Relaxed point defects in K2SiSeS2 (C2/m)

Each is one defect in a periodic cell, named by the atoms that it adds and removes. Nearby atoms may have rearranged, and its site needn't be the most stable one. Unless it was free, the lattice is the bulk crystal's, which may come from another functional.

One S vacancy (K16S15Se8Si8, charge -2), loosely relaxed in r2SCAN+rVV10:
47
Lattice="-5.4459 -6.6876 7.5641 5.4459 -6.6876 -7.5641 7.7738 -6.6876 7.6085" pbc="T T T"
K 4.618 -6.617 -4.811
K 7.36 -9.993 -2.723
Se 3.828 -6.682 -1.654
K 3.157 -9.984 -1.386
Si 6.032 -6.663 -1.346
S 6.606 -11.706 0.019
S 6.609 -8.269 0.016
Si 7.157 -13.313 1.391
K 10.061 -9.978 1.422
Si 0.538 -3.304 1.363
K 3.045 -13.181 1.528
Si 0.662 -10.597 1.5
K 3.141 -6.656 1.564
Se 2.736 -3.271 1.68
Se 9.349 -13.309 1.756
Se 2.9 -9.875 1.869
K -0.701 -6.957 2.625
K 5.859 -9.997 2.753
S -0.669 -3.33 3.035
S 5.934 -13.313 3.054
S 5.984 -6.663 3.057
S -0.594 -10.064 3.242
S 8.365 -16.757 4.358
S 1.791 -13.346 4.543
S 1.841 -6.621 4.547
S 8.442 -10.02 4.559
K 2.018 -9.955 4.879
K 8.478 -13.651 4.972
Se 4.875 -16.566 5.73
Se -1.576 -6.622 5.841
Se 5.038 -9.967 5.918
K 4.635 -13.35 6.035
K -1.965 -10.018 6.019
Si 7.111 -17.293 6.102
K 4.731 -6.498 6.07
Si 7.237 -9.993 6.232
Si 0.615 -6.624 6.207
S 7.772 -15.728 7.601
S 1.16 -11.728 7.582
S 7.776 -11.633 7.602
S 7.773 -8.357 7.602
S 1.161 -8.246 7.581
Si 1.739 -13.351 8.944
K 4.292 -10.017 9.144
Se 3.945 -13.368 9.251
K 0.309 -9.96 10.285
K 3.158 -13.307 12.411

One Se vacancy (K16S16Se7Si8, charge +2), relaxed in r2SCAN+rVV10:
47
Lattice="-5.4459 -6.6876 7.5641 5.4459 -6.6876 -7.5641 7.7738 -6.6876 7.6085" pbc="T T T"
K 4.598 -6.695 -5.024
K 7.488 -10.168 -2.733
K 3.433 -10.183 -1.522
S 6.358 -8.292 -0.06
S 6.579 -11.757 0.033
S 0.08 -11.651 -0.022
S 0.087 -1.729 -0.025
S 0.017 -8.416 0.052
S 0.017 -4.965 0.053
K 3.2 -13.377 1.387
Si 7.119 -13.378 1.408
Si 0.595 -10.061 1.391
Si 0.594 -3.32 1.39
K 9.772 -10.087 1.613
K 2.925 -6.689 1.579
Se 2.799 -10.016 1.69
Se 2.798 -3.364 1.694
Se 9.316 -13.4 1.769
K -0.872 -6.692 2.718
K 5.776 -10.122 2.84
S 5.908 -13.371 3.086
S -0.602 -10.133 3.086
S 5.765 -6.671 3.064
S -0.608 -3.249 3.082
S 1.849 -13.371 4.405
S 1.804 -6.681 4.537
S 8.421 -16.667 4.562
S 8.425 -10.088 4.563
K 2.052 -9.878 4.825
K 8.525 -13.376 4.869
Se -1.607 -6.673 5.802
Se 5.032 -16.717 5.975
Se 5.036 -10.037 5.975
K -2.006 -9.862 6.045
K 4.995 -13.374 6.129
Si 0.585 -6.679 6.208
K 4.614 -6.689 6.154
Si 7.236 -16.711 6.262
Si 1.247 -13.361 6.278
Si 7.24 -10.045 6.261
S 1.032 -11.731 7.517
S 1.106 -8.298 7.592
Si 1.552 -13.378 9.024
Se 3.74 -13.422 9.186
K 4.318 -10.03 9.172
K 0.325 -9.933 10.404
K 3.076 -13.375 12.401

One Se vacancy (K16S16Se7Si8, charge +1, atomic moments summing to 0.4 μB), relaxed in r2SCAN+rVV10:
47
Lattice="-5.4459 -6.6876 7.5641 5.4459 -6.6876 -7.5641 7.7738 -6.6876 7.6085" pbc="T T T"
K 4.647 -6.69 -4.913
K 7.48 -10.055 -2.694
K 3.515 -10.13 -1.47
Si 6.095 -6.655 -1.446
S 6.65 -11.755 0.024
S 0.075 -11.651 0.005
S 6.31 -8.289 -0.044
S 0.082 -1.73 0.002
S 0.024 -8.416 0.054
S 0.018 -4.965 0.061
Si 7.17 -13.379 1.401
Si 0.591 -10.048 1.406
Si 0.59 -3.331 1.408
K 3.154 -13.376 1.487
K 9.768 -10.069 1.569
K 3.073 -6.689 1.57
Se 2.791 -10.013 1.724
Se 2.791 -3.366 1.727
Se 9.367 -13.406 1.771
K -0.894 -6.693 2.727
K 5.829 -10.062 2.793
S 5.945 -13.373 3.067
S -0.625 -10.09 3.089
S 5.868 -6.682 3.061
S -0.629 -3.284 3.088
S 1.852 -13.37 4.458
S 1.8 -6.678 4.516
S 8.475 -16.673 4.587
S 8.48 -10.089 4.59
K 8.523 -13.378 4.887
K 2.041 -9.981 4.86
Se 5.066 -16.727 5.931
Se 5.069 -10.028 5.931
Se -1.587 -6.665 5.869
K 4.691 -13.377 6.034
K -1.923 -9.9 6.095
K 4.617 -6.689 6.11
Si 0.618 -6.674 6.21
Si 7.262 -16.714 6.267
Si 7.265 -10.044 6.269
S 0.971 -11.739 7.537
S 1.167 -8.296 7.581
Si 1.553 -13.383 8.907
K 4.314 -10.06 9.133
Se 3.759 -13.428 9.158
K 0.375 -10.001 10.36
K 3.115 -13.381 12.373

One Si vacancy (K16S16Se8Si7, charge -4), loosely relaxed in r2SCAN+rVV10:
47
Lattice="-5.4459 -6.6876 7.5641 5.4459 -6.6876 -7.5641 7.7738 -6.6876 7.6085" pbc="T T T"
K 4.766 -6.689 -4.609
K 7.257 -9.498 -2.624
Se 3.529 -6.687 -1.805
K 3.471 -9.825 -1.544
S 6.664 -11.759 -0.17
S -0.023 -11.645 0.05
S -0.026 -1.73 0.052
S 6.948 -8.456 0.453
Si 7.215 -13.375 1.219
K 3.235 -13.372 1.283
K 3.71 -6.69 1.259
Si 0.533 -9.987 1.381
Si 0.533 -3.387 1.383
Se 9.403 -13.376 1.639
K 9.609 -9.939 1.607
Se 2.72 -9.91 1.682
Se 2.721 -3.461 1.682
K -0.67 -6.687 2.628
K 5.713 -10.035 2.819
S 5.967 -13.375 2.857
S -0.684 -9.959 3.045
S -0.684 -3.415 3.047
S 6.084 -6.687 3.305
S 2.168 -13.373 3.994
S 1.887 -6.688 4.355
S 8.348 -16.766 4.598
S 8.346 -9.987 4.598
K 8.408 -13.376 4.825
K 1.812 -10.561 4.938
Se -1.515 -6.686 5.704
Se 4.944 -16.739 5.966
K -1.975 -10.236 6.019
Se 4.943 -10.013 5.966
Si 0.69 -6.687 6.028
K 4.549 -6.687 6.003
Si 7.143 -16.743 6.274
K 4.018 -13.374 6.338
Si 7.142 -10.007 6.274
S 1.218 -8.303 7.394
S 7.685 -15.109 7.593
S 7.684 -11.64 7.595
S 1.504 -11.607 8.018
Si 1.852 -13.376 9.105
K 4.165 -10.125 9.172
Se 4.098 -13.376 9.628
K 0.268 -10.028 10.385
K 3.186 -13.378 12.597

One Si vacancy (K16S16Se8Si7, charge -3, atomic moments summing to 0.6 μB), relaxed in r2SCAN+rVV10:
47
Lattice="-5.4459 -6.6876 7.5641 5.4459 -6.6876 -7.5641 7.7738 -6.6876 7.6085" pbc="T T T"
K 4.528 -6.685 -5
K 7.231 -9.658 -2.612
Se 4.011 -6.685 -1.99
K 3.556 -9.874 -1.506
S 6.543 -11.753 -0.05
S 0.034 -11.611 0.001
S 0.058 -8.384 -0.034
S 0.061 -4.99 -0.033
S 0.032 -1.763 0.002
S 6.913 -8.451 0.41
K 3.799 -6.688 1.15
Si 7.099 -13.376 1.314
Si 0.564 -9.977 1.375
Si 0.564 -3.396 1.377
K 3.107 -13.373 1.519
Se 9.304 -13.376 1.617
K 9.57 -9.924 1.555
Se 2.752 -9.94 1.749
Se 2.753 -3.429 1.748
K -0.715 -6.685 2.68
K 5.769 -9.997 2.826
S 5.952 -13.376 3.031
S -0.714 -9.955 2.99
S -0.715 -3.416 2.991
S 6.08 -6.687 3.269
S 1.609 -13.375 4.177
S 1.807 -6.685 4.48
S 8.43 -16.705 4.571
S 8.429 -10.045 4.572
K 8.679 -13.374 4.824
K 1.784 -10.406 4.954
Se -1.61 -6.687 5.823
Se 5.013 -16.671 5.956
Se 5.014 -10.085 5.956
K 4.57 -6.689 5.977
K -1.891 -10.185 6.057
Si 0.592 -6.687 6.141
Si 7.22 -16.683 6.245
Si 7.221 -10.068 6.247
K 3.888 -13.379 6.277
S 1.098 -8.309 7.512
S 1.468 -11.614 7.974
Si 1.843 -13.376 9.063
K 4.124 -10.14 9.118
Se 4.088 -13.375 9.554
K 0.326 -10.066 10.388
K 3.174 -13.374 12.538

One interstitial S atom (K16S17Se8Si8, charge -2), relaxed in r2SCAN+rVV10:
49
Lattice="-5.4459 -6.6876 7.5641 5.4459 -6.6876 -7.5641 7.7738 -6.6876 7.6085" pbc="T T T"
K 4.718 -6.796 -4.791
K 7.254 -10.016 -2.913
Se 3.635 -6.69 -1.637
K 3.547 -10.029 -1.305
Si 5.824 -6.484 -1.266
S 6.915 -11.658 -0.24
S 6.431 -8.176 0.033
S 0.275 -8.507 0.064
S 0.491 -11.768 0.177
Si 0.295 -3.518 1.213
Si 7.396 -13.171 1.301
Se 2.455 -3.569 1.435
K 3.234 -13.339 1.54
Si 0.753 -10.066 1.499
K 9.731 -10.052 1.612
K 3.24 -6.714 1.569
Se 9.582 -13.396 1.673
Se 2.906 -9.969 1.996
K 5.938 -9.941 2.617
K -0.867 -6.746 2.664
S 6.189 -12.984 2.904
S -0.868 -3.485 2.941
S -0.648 -10.046 3.035
S 5.971 -6.757 3.232
S 3.9 -14.998 3.795
S 1.799 -6.762 4.367
S 8.421 -10.043 4.569
S 8.644 -16.861 4.662
S 1.595 -13.002 4.698
K 8.503 -13.482 4.831
K 1.835 -9.951 4.986
Se 4.865 -9.989 5.604
Se -1.483 -6.649 5.882
K -1.96 -10.035 5.993
K 4.528 -6.737 6.029
K 4.55 -13.354 6.065
Si 7.018 -10.073 6.103
Si 0.735 -6.647 6.13
Se 5.318 -16.976 6.171
Si 7.478 -16.901 6.388
S 7.288 -11.771 7.427
S 7.481 -8.507 7.536
S 1.33 -8.175 7.568
S 0.869 -11.66 7.837
K 4.231 -10.045 8.904
Si 1.593 -13.339 9.034
Se 3.81 -13.354 9.282
K 0.53 -10.034 10.517
K 3.193 -13.434 12.503

One interstitial S atom (K16S17Se8Si8, charge -1, atomic moments summing to 0.6 μB), loosely relaxed in r2SCAN+rVV10:
49
Lattice="-5.4459 -6.6876 7.5641 5.4459 -6.6876 -7.5641 7.7738 -6.6876 7.6085" pbc="T T T"
K 4.61 -6.733 -4.803
K 7.223 -10.137 -2.774
Se 3.732 -6.607 -1.606
K 3.582 -9.943 -1.258
Si 5.931 -6.524 -1.332
S 6.561 -8.225 -0.082
S 6.732 -11.692 -0.029
S 0.216 -8.446 0.085
S 0.401 -11.7 0.206
Si 0.233 -3.428 1.259
Si 7.237 -13.275 1.412
K 3.233 -13.116 1.523
Si 0.714 -9.998 1.53
Se 2.43 -3.5 1.491
K 9.782 -10.087 1.596
K 3.22 -6.638 1.627
Se 9.436 -13.449 1.675
Se 2.874 -9.866 2.009
K 5.946 -9.939 2.625
K -0.816 -6.679 2.714
S -0.886 -3.378 3.005
S 6.137 -13.029 3.106
S -0.653 -9.982 3.091
S 6.047 -6.783 3.118
S 3.781 -15.415 3.249
S 1.815 -6.721 4.539
S 1.622 -13.032 4.558
S 8.442 -10.034 4.588
S 8.713 -16.81 4.717
K 8.596 -13.41 4.892
K 1.843 -9.93 5.024
Se 4.875 -10.092 5.591
K 4.472 -13.63 5.798
Se -1.553 -6.572 5.877
K 4.655 -6.803 6.029
Se 5.318 -16.951 6.079
Si 7.026 -10.074 6.109
K -1.951 -9.942 6.05
Si 0.639 -6.646 6.235
Si 7.491 -16.834 6.395
S 7.33 -11.722 7.493
S 7.419 -8.461 7.529
S 1.025 -11.695 7.73
S 1.094 -8.219 7.674
Si 1.708 -13.385 8.937
K 4.282 -10.092 8.853
Se 3.914 -13.409 9.171
K 0.779 -10.199 10.484
K 3.215 -13.424 12.442

One interstitial K atom (K17S16Se8Si8, charge +1), relaxed in r2SCAN+rVV10:
49
Lattice="-5.4459 -6.6876 7.5641 5.4459 -6.6876 -7.5641 7.7738 -6.6876 7.6085" pbc="T T T"
K 4.463 -6.74 -4.756
K 7.302 -10.282 -2.759
K 3.513 -10.197 -1.576
Se 3.949 -6.924 -1.583
Si 6.151 -6.762 -1.417
S 6.984 -8.28 -0.075
S 6.388 -11.68 -0.019
K 2.23 -13.226 1.032
Si 0.394 -10.008 1.305
Si 0.398 -3.42 1.301
K 9.752 -9.739 1.422
Si 7.157 -13.072 1.507
Se 9.37 -13.036 1.608
Se 2.602 -10.095 1.573
K 3.01 -6.828 1.57
Se 2.61 -3.586 1.577
K 5.724 -9.796 2.603
K -0.806 -6.738 2.802
S 5.956 -6.716 2.901
S -0.745 -10.092 3.02
S -0.746 -3.462 3.022
K 4.148 -14.725 3.053
S 6.212 -12.727 3.306
S 1.778 -13.396 4.372
S 8.441 -9.784 4.538
S 8.481 -16.508 4.554
K 1.942 -10.085 4.741
S 1.772 -6.887 4.732
K 8.775 -13.207 4.889
Se 4.974 -16.435 5.651
Se 4.949 -9.708 5.736
Se -1.661 -6.909 5.894
K -1.969 -10.207 5.992
K 4.677 -6.444 6.007
Si 7.156 -16.522 6.134
Si 7.13 -9.871 6.122
K 4.65 -13.003 6.22
Si 0.506 -6.77 6.371
S 1.242 -11.749 7.401
S 7.533 -11.585 7.429
S 7.486 -18.229 7.469
S 7.621 -15.004 7.64
S 7.622 -8.38 7.695
S 1.015 -8.171 8.003
Si 1.828 -13.304 8.861
K 4.317 -9.688 8.966
Se 3.962 -13.012 9.368
K 0.672 -10.418 10.199
K 3.073 -13.276 12.412

One interstitial Si atom (K16S16Se8Si9, charge +4), loosely relaxed in r2SCAN+rVV10:
49
Lattice="-5.4459 -6.6876 7.5641 5.4459 -6.6876 -7.5641 7.7738 -6.6876 7.6085" pbc="T T T"
K 4.512 -6.546 -4.746
K 7.595 -9.885 -2.665
K 3.277 -3.721 -1.752
Se 3.818 -6.881 -1.697
K 3.578 -10.042 -1.326
Si 5.998 -6.784 -1.292
S 6.759 -11.845 -0.117
S 0.479 -4.846 -0.036
S 6.622 -8.391 0.066
S -0.071 -11.542 0.198
Si 0.674 -3.111 1.144
Si 7.176 -13.44 1.246
K 9.82 -9.941 1.501
Si 0.462 -9.82 1.471
K 3.271 -6.517 1.461
K 2.273 -12.81 1.728
Se 2.668 -9.697 1.756
Se 9.203 -13.534 1.897
S 5.387 -13.733 2.456
K -0.863 -6.55 2.553
K 5.647 -9.966 2.797
S -0.236 -3.14 2.951
S -0.685 -9.828 3.186
S 5.935 -6.839 3.153
S 8.344 -10.221 4.344
S 1.685 -6.762 4.383
S 1.791 -13.404 4.617
S 8.574 -16.736 4.737
K 2.043 -10.219 4.857
K 8.547 -13.511 5.029
Se 5.064 -16.823 5.848
Se 5.113 -10.215 6.07
Si 7.316 -10.094 6.107
K 4.739 -6.758 6.108
Si 0.698 -6.716 6.108
K 4.547 -13.516 6.205
Si 7.228 -16.704 6.316
Se -1.611 -7.009 6.436
S 7.914 -8.312 7.357
S 1.143 -8.506 7.47
S 7.563 -15.002 7.64
S 0.999 -11.849 7.665
Si -0.876 -8.115 8.32
Si 1.673 -13.458 9.017
Se -2.3 -9.603 9.205
Se 3.868 -13.339 9.339
K 4.484 -10.121 9.304
K 0.686 -10.429 10.497
K 3.129 -13.308 12.391

One interstitial Si atom (K16S16Se8Si9, charge +3, atomic moments summing to 0.6 μB), relaxed in r2SCAN+rVV10:
49
Lattice="-5.4459 -6.6876 7.5641 5.4459 -6.6876 -7.5641 7.7738 -6.6876 7.6085" pbc="T T T"
K 4.576 -6.571 -4.745
K 7.523 -9.861 -2.678
Se 3.825 -6.873 -1.689
K 3.241 -3.741 -1.721
K 3.555 -10.062 -1.434
Si 6.007 -6.729 -1.301
S 6.728 -11.76 -0.042
S 6.677 -8.332 0.036
S 0.361 -4.853 0.028
S -0.002 -11.581 0.204
Si 7.286 -13.425 1.204
Si 0.582 -3.114 1.249
Si 0.477 -9.843 1.462
K 3.236 -6.448 1.46
K 2.503 -12.853 1.647
K 9.786 -9.917 1.578
Se 2.686 -9.666 1.695
Se 2.901 -2.851 1.72
Se 9.275 -13.328 2.012
S 5.514 -13.971 2.339
K -0.875 -6.568 2.624
K 5.677 -9.991 2.76
S -0.441 -3.164 3.017
S 5.934 -6.874 3.141
S -0.663 -9.842 3.186
S 1.754 -6.425 4.305
S 8.314 -10.168 4.429
S 1.784 -13.343 4.594
S 8.48 -16.764 4.722
K 2.033 -10.193 4.787
K 8.515 -13.511 5.076
Se 5.003 -16.924 5.947
Se 5.036 -10.317 6.005
K 4.713 -6.847 6.136
Si 0.863 -6.632 6.086
K 4.506 -13.59 6.218
Si 7.229 -10.116 6.171
Si 7.181 -16.761 6.338
Se -1.41 -7.129 6.347
S 1.659 -8.321 7.26
S 7.686 -8.342 7.442
S 7.499 -15.043 7.649
S 0.989 -11.794 7.675
Si -0.693 -8.44 8.172
Si 1.679 -13.415 9.014
K 4.384 -10.005 9.253
Se 3.867 -13.269 9.361
K 0.516 -10.486 10.555
K 3.15 -13.398 12.446

S in place of one K atom (K15S17Se8Si8, charge +1), relaxed in r2SCAN+rVV10:
48
Lattice="-5.4459 -6.6876 7.5641 5.4459 -6.6876 -7.5641 7.7738 -6.6876 7.6085" pbc="T T T"
S 5.407 -6.23 -4.531
K 7.455 -10.202 -2.708
K 3.531 -10.125 -1.541
Se 3.668 -6.764 -1.502
Si 5.806 -6.671 -1.225
S 6.789 -8.25 -0.152
S 6.398 -11.759 -0.061
S 0.147 -4.952 -0.032
S 0.026 -1.724 0.018
S -0.177 -8.584 0.383
Si 7.095 -13.317 1.345
Si 0.683 -10.327 1.281
K 3.112 -13.484 1.355
Si 0.618 -3.311 1.389
Se 9.292 -13.23 1.614
K 9.837 -9.983 1.577
K 3.036 -6.725 1.64
Se 2.816 -10.187 1.734
Se 2.811 -3.351 1.786
K 5.875 -10.031 2.729
K -0.803 -6.425 2.689
S 5.981 -6.72 2.947
S 5.894 -13.322 3.034
S -0.5 -10.885 3.051
S -0.575 -3.313 3.075
S 1.443 -13.253 4.414
S 8.482 -9.961 4.522
S 1.798 -6.767 4.527
S 8.445 -16.44 4.663
K 8.588 -13.233 4.732
K 2.105 -9.919 4.934
Se -1.64 -6.843 5.713
Se 5.012 -16.688 5.923
Se 5.106 -10.05 5.903
K 4.719 -13.347 6.023
K 4.725 -6.688 6.044
K -2.047 -10.102 6.185
Si 7.312 -10.011 6.235
Si 0.532 -6.747 6.174
Si 7.199 -16.674 6.282
S 7.835 -18.434 7.417
S 1.138 -11.726 7.506
S 1.087 -8.303 7.594
Si 1.788 -13.331 8.876
Se 3.969 -13.246 9.209
K 4.443 -9.792 9.161
K 0.419 -9.988 10.344
K 3.129 -13.379 12.328

S in place of one K atom (K15S17Se8Si8, charge -1), relaxed in r2SCAN+rVV10:
48
Lattice="-5.4459 -6.6876 7.5641 5.4459 -6.6876 -7.5641 7.7738 -6.6876 7.6085" pbc="T T T"
K 5.108 -6.703 -4.859
K 7.365 -9.827 -2.798
Se 3.884 -6.428 -1.659
K 3.379 -9.865 -1.529
Si 6.047 -6.49 -1.148
S 7.008 -11.695 0.008
S 6.438 -8.229 0.124
Si 0.221 -3.439 1.211
Si 0.518 -9.995 1.289
Si 7.417 -13.35 1.395
Se 2.463 -3.737 1.389
K 9.726 -10.13 1.492
K 3.446 -6.853 1.617
Se 2.692 -10.033 1.658
Se 9.614 -13.486 1.768
S 2.812 -15.069 2.174
K 5.726 -10.193 2.63
K -0.773 -6.671 2.763
S 6.188 -13.285 3.042
S -0.699 -9.974 2.971
S -0.815 -3.328 2.976
S 6.089 -6.895 3.326
S 8.357 -16.717 4.459
S 8.402 -10.082 4.497
S 1.903 -6.558 4.464
K 1.899 -9.906 4.785
K 8.721 -13.349 4.855
S 1.908 -13.085 4.851
Se 4.894 -9.963 5.713
Se 4.964 -16.689 5.846
K 4.782 -13.356 6.02
K -1.974 -9.71 5.979
Se -1.411 -6.43 5.971
Si 7.075 -10.034 6.076
K 4.647 -6.635 6.123
Si 7.164 -16.702 6.151
Si 0.784 -6.547 6.212
S 7.713 -18.299 7.533
S 7.76 -15.077 7.502
S 7.365 -11.711 7.487
S 7.691 -8.47 7.479
S 1.351 -8.219 7.517
S 1.059 -11.696 7.98
K 4.12 -10.119 8.959
Si 1.717 -13.428 9.143
Se 3.94 -13.479 9.274
K 0.161 -9.674 10.278
K 3.321 -13.32 12.5

Se in place of one K atom (K15S16Se9Si8, charge +1), loosely relaxed in r2SCAN+rVV10:
48
Lattice="-5.4459 -6.6876 7.5641 5.4459 -6.6876 -7.5641 7.7738 -6.6876 7.6085" pbc="T T T"
K 4.775 -6.685 -4.818
K 7.463 -9.931 -2.706
Se 3.832 -6.696 -1.697
K 3.469 -9.947 -1.571
Si 6.024 -6.691 -1.307
S 0.298 -8.505 -0.012
S 0.306 -4.859 -0.008
S 6.736 -11.758 0.095
S 6.496 -8.313 0.094
Se 2.987 -13.386 0.974
Si 0.548 -10.23 1.294
Si 0.546 -3.133 1.291
Si 7.289 -13.375 1.524
K 9.767 -10.046 1.543
K 3.13 -6.741 1.49
Se 2.772 -10.703 1.58
Se 2.773 -2.655 1.58
Se 9.491 -13.37 1.768
K -0.893 -6.686 2.52
K 5.782 -10.12 2.774
S -0.557 -10.014 3.021
S -0.558 -3.352 3.019
S 5.859 -6.687 3.135
S 6.089 -13.38 3.172
S 8.436 -16.774 4.513
S 8.438 -9.975 4.512
S 1.521 -6.688 4.534
S 1.821 -13.38 4.619
K 8.645 -13.372 4.879
K 2.018 -10.141 4.857
Se 5.033 -16.573 5.899
Se 5.036 -10.177 5.9
K -1.974 -10.136 5.998
K 4.606 -13.377 6.053
K 4.543 -6.682 6.095
Si 7.23 -16.702 6.187
Si 7.233 -10.045 6.186
Se -1.661 -6.698 6.292
Si 0.69 -6.69 6.412
S 7.537 -18.384 7.534
S 7.534 -8.36 7.53
S 1.047 -11.753 7.652
S 1.3 -8.308 7.66
Si 1.619 -13.374 9.011
K 4.316 -10.003 9.106
Se 3.828 -13.37 9.309
K 0.335 -9.956 10.34
K 3.069 -13.376 12.448

Se in place of one K atom (K15S16Se9Si8, charge +3), loosely relaxed in r2SCAN+rVV10:
48
Lattice="-5.4459 -6.6876 7.5641 5.4459 -6.6876 -7.5641 7.7738 -6.6876 7.6085" pbc="T T T"
S 4.755 -9.309 -4.499
Se 4.559 -6.692 -4.504
K 7.443 -10.156 -2.702
Se 3.79 -6.699 -2.28
Si 5.994 -6.69 -1.556
K 3.431 -10.147 -1.43
S 6.384 -8.297 -0.247
S 6.991 -11.773 0.139
S -0.225 -8.571 0.339
S -0.2 -4.813 0.311
Si 0.544 -10.321 1.365
Si 0.552 -3.065 1.359
Si 7.443 -13.376 1.544
K 9.779 -10.026 1.535
K 3.358 -13.371 1.554
K 2.908 -6.687 1.593
Se 9.787 -13.377 1.697
Se 2.705 -10.095 1.764
Se 2.713 -3.279 1.765
K 5.841 -10.053 2.773
K -0.9 -6.665 2.856
S 5.826 -6.685 2.866
S 6.157 -13.373 3.137
S -0.692 -10.782 3.074
S 1.507 -13.384 4.151
S 1.897 -6.69 4.56
S 8.446 -16.528 4.668
S 8.446 -10.194 4.655
K 1.998 -9.914 4.861
K 8.398 -13.365 5.16
Se 4.997 -16.717 5.886
K 4.597 -13.381 5.927
Se 5 -10.041 5.882
Se -1.357 -6.691 6.04
K 4.784 -6.689 6.015
K -2.015 -9.922 6.134
Si 7.173 -16.715 6.289
Si 7.177 -10.031 6.282
Si 0.857 -6.69 6.344
S 0.931 -11.766 7.311
S 7.816 -18.451 7.466
S 7.814 -8.3 7.473
S 1.548 -8.293 7.703
Si 1.567 -13.374 8.766
Se 3.758 -13.371 9.044
K 4.326 -10.034 9.092
K 0.399 -10.011 10.344
K 3.125 -13.376 12.263

Se in place of one K atom (K15S16Se9Si8, charge -1), loosely relaxed in r2SCAN+rVV10:
48
Lattice="-5.4459 -6.6876 7.5641 5.4459 -6.6876 -7.5641 7.7738 -6.6876 7.6085" pbc="T T T"
K 4.874 -6.573 -4.894
K 7.287 -10.235 -2.671
Se 3.907 -6.637 -1.743
K 3.34 -10.055 -1.539
Si 6.05 -6.464 -1.229
S 0.225 -11.587 -0.07
S 6.734 -8.214 -0.146
S 0.081 -4.995 -0.038
S 6.777 -11.734 0.075
Si 0.518 -9.868 1.251
Si 0.406 -3.322 1.321
Si 7.348 -13.358 1.432
K 9.698 -10.052 1.49
K 3.322 -6.405 1.534
Se 2.675 -9.542 1.593
Se 2.617 -3.226 1.627
Se 9.552 -13.392 1.739
K 5.627 -10.241 2.682
K -0.79 -6.667 2.731
S -0.689 -9.943 2.938
S -0.809 -3.418 2.984
S 6.163 -13.334 3.102
S 6.013 -7.052 3.143
Se 2.398 -14.375 3.219
S 8.311 -16.765 4.424
S 8.392 -10.069 4.504
S 1.858 -6.593 4.536
K 1.986 -9.63 4.717
S 1.902 -12.587 4.798
K 8.694 -13.41 4.869
Se 4.975 -10.339 5.845
Se 4.959 -17.08 5.85
K 4.577 -13.699 5.93
K -2.008 -9.954 5.985
Se -1.489 -6.654 5.979
Si 7.148 -16.829 6.14
K 4.695 -6.96 6.092
Si 7.163 -10.133 6.168
Si 0.699 -6.64 6.266
S 7.476 -15.092 7.424
S 7.556 -8.456 7.522
S 1.363 -8.271 7.576
S 0.949 -11.716 7.941
Si 1.727 -13.454 9.031
K 4.16 -10.061 9.027
Se 3.937 -13.382 9.257
K 0.106 -9.674 10.337
K 3.226 -13.43 12.447

Se in place of one K atom (K15S16Se9Si8, charge +2, atomic moments summing to 0.7 μB), loosely relaxed in r2SCAN+rVV10:
48
Lattice="-5.4459 -6.6876 7.5641 5.4459 -6.6876 -7.5641 7.7738 -6.6876 7.6085" pbc="T T T"
Se 4.674 -6.711 -4.576
S 4.841 -9.305 -4.507
K 7.487 -10.045 -2.666
Se 4.097 -6.708 -2.314
Si 6.282 -6.696 -1.462
K 3.492 -10.114 -1.439
S 0.088 -1.621 -0.12
S 6.594 -11.769 -0.003
S 6.368 -8.3 -0.045
S -0.164 -8.558 0.294
S -0.14 -4.832 0.257
Si 0.598 -3.101 1.349
Si 7.132 -13.381 1.382
Si 0.591 -10.3 1.351
K 3.108 -13.387 1.51
Se 9.373 -13.315 1.602
K 9.785 -10.019 1.574
K 3.024 -6.694 1.57
Se 2.747 -10.068 1.76
Se 2.754 -3.327 1.757
K 5.828 -10.086 2.802
K -0.946 -6.65 2.753
S 5.853 -6.689 3.043
S 5.955 -13.385 3.068
S -0.61 -10.818 3.054
S 1.735 -6.699 4.478
S 8.463 -16.535 4.644
S 2.167 -13.383 4.57
S 8.463 -10.177 4.635
K 8.571 -13.353 4.839
K 2.038 -10.034 4.901
Se 5.03 -16.744 5.921
Se 5.032 -10.001 5.923
Se -1.62 -6.693 5.863
K 4.637 -6.688 6.003
K 4.916 -13.371 6.105
K -1.95 -9.964 6.122
Si 0.586 -6.701 6.196
Si 7.212 -16.725 6.281
Si 7.215 -10.015 6.278
S 7.864 -18.445 7.465
S 0.897 -11.773 7.511
S 1.153 -8.312 7.566
Si 1.558 -13.372 8.909
Se 3.765 -13.348 9.143
K 4.325 -9.969 9.129
K 0.384 -9.985 10.367
K 3.114 -13.376 12.314

Se in place of one Si atom (K16S16Se9Si7, charge +2), relaxed in r2SCAN+rVV10:
48
Lattice="-5.4459 -6.6876 7.5641 5.4459 -6.6876 -7.5641 7.7738 -6.6876 7.6085" pbc="T T T"
K 4.561 -6.674 -5.002
K 7.484 -10.171 -2.752
Se 3.696 -6.649 -1.898
K 3.325 -10.116 -1.6
Se 5.912 -7.007 -1.488
S 0.11 -8.437 -0.055
S 0.102 -11.655 0.002
S 6.506 -11.72 -0.03
S 0.005 -4.972 0.046
S 7.967 -8.171 0.644
K 3.115 -13.312 1.281
Si 7.037 -13.345 1.363
Si 0.684 -10.025 1.351
Si 0.536 -3.321 1.394
K 2.962 -6.595 1.453
Se 2.882 -9.978 1.663
Se 2.737 -3.255 1.68
Se 9.226 -13.4 1.771
K 9.967 -10.295 1.766
K -0.671 -6.744 2.671
K 5.87 -10.06 2.782
S 5.802 -13.319 3.024
S -0.486 -10.039 3.061
S -0.639 -3.322 3.096
S 5.777 -6.655 3.171
S 1.746 -13.353 4.422
S 8.332 -16.82 4.476
S 1.872 -6.68 4.524
S 8.44 -10.051 4.595
K 8.368 -13.394 4.837
K 2.073 -9.902 4.823
Se -1.612 -6.678 5.689
Se 5.019 -10.087 5.91
K 4.672 -13.372 6.011
K -1.94 -9.941 6.03
Se 5.019 -16.711 6.053
Si 0.569 -6.662 6.133
Si 7.234 -16.758 6.238
K 4.6 -6.7 6.197
Si 7.213 -10.064 6.262
S 0.966 -11.874 7.586
S 7.686 -8.422 7.625
S 1.043 -8.277 7.552
K 4.357 -9.893 9.115
Si 1.548 -13.188 9.153
Se 3.857 -13.373 9.34
K 0.219 -9.866 10.419
K 3.06 -13.462 12.568
